Relaxed point defects in AlH3 (Pnnm)

Each is one defect in a periodic cell, named by the atoms that it adds and removes. Nearby atoms may have rearranged, and its site needn't be the most stable one. Unless it was free, the lattice is the bulk crystal's, which may come from another functional.

Si in place of one Al atom (Al23H72Si, charge -1), loosely relaxed in r2SCAN:
96
Lattice="-10.7678 0 0 -5.3839 7.3427 5.7531 -5.3839 7.3427 -5.7531" pbc="T T T"
Al -5.652 7.382 -5.636
H -9.606 6.823 -4.572
H -11.871 7.903 -4.618
H -15.323 6.537 -4.537
H -6.952 7.396 -4.417
Al -7.838 3.775 -2.957
H -13.532 7.358 -2.993
H -15.733 8.3 -2.958
H -7.205 9.507 -3.031
H -8.909 5.19 -2.915
H -11.297 6.3 -2.928
Al -15.096 6.688 -2.85
Al -11.955 7.942 -2.902
H -10.283 8.346 -2.852
H -12.462 9.552 -2.929
Al -9.623 6.721 -2.843
Al -6.627 7.915 -2.832
H -14.392 5.145 -2.745
H -5.97 6.292 -2.584
H -8.164 7.41 -2.413
H -8.807 3.008 -1.855
H -12.33 4.119 -1.753
H -6.771 4.464 -1.808
H -12.414 11.622 -1.835
H -3.826 3.027 -1.701
H -14.534 10.289 -1.718
H -9.099 10.368 -1.733
H -17.635 11.488 -1.696
H -11.949 7.909 -1.183
H -9.785 6.637 -1.14
H -15.024 6.799 -1.115
H -6.351 8.169 -1.114
H -11.744 13.217 -0.296
Si -9.007 2.767 -0.155
H -10.736 11.082 -0.191
H -7.271 2.689 -0.118
H -10.669 3.6 -0.056
H -8.633 4.369 -0.145
Al -6.851 4.358 -0.076
H -13.853 4.69 -0.057
H -11.764 5.845 -0.053
H -12.847 10.028 -0.052
Al -12.305 11.674 -0.135
H -19.316 12.034 -0.072
H -13.993 12.017 -0.087
Al -5.347 0.037 -0.002
Al -3.819 3.119 0.027
H -5.24 4.002 -0.008
Al -12.207 4.195 -0.005
H -6.484 6.016 -0.042
Al -10.85 7.284 -0.015
Al -16.133 7.386 0.039
H -9.899 8.798 0.002
Al -14.544 10.353 0.002
Al -9.231 10.391 -0.022
Al -17.666 11.604 0.016
H -16.972 13.176 -0.04
H -4.553 1.59 0.087
H -2.213 2.587 0.083
H -7.584 9.969 0.076
H -16.14 10.899 0.109
H -15.064 8.765 0.152
H -10.717 1.514 0.586
H -9.756 6.619 1.129
H -11.913 7.901 1.148
H -15.114 6.695 1.249
H -6.467 7.972 1.183
H -9.083 2.975 1.622
H -12.253 11.792 1.581
H -12.346 4.328 1.737
H -7.042 4.399 1.655
H -14.365 10.452 1.689
H -9.286 10.525 1.693
H -17.809 11.64 1.725
H -3.846 3.252 1.751
H -8.068 7.137 2.729
H -12.179 9.698 2.723
Al -8.113 3.633 2.805
Al -9.655 6.657 2.843
H -10.177 8.319 2.789
H -7.364 9.457 2.754
Al -13.414 3.702 2.878
H -9.168 5.041 2.902
H -11.351 6.364 2.933
H -13.513 7.637 2.908
Al -6.607 7.949 2.899
Al -11.874 8.046 2.86
H -15.735 8.446 2.903
Al -8.131 10.995 2.89
H -5.879 6.347 2.978
Al -15.008 6.833 3.006
H -14.252 5.281 3.071
H -9.626 6.823 4.577
H -11.804 8.025 4.577
H -6.722 7.956 4.585
H -15.129 7.005 4.709
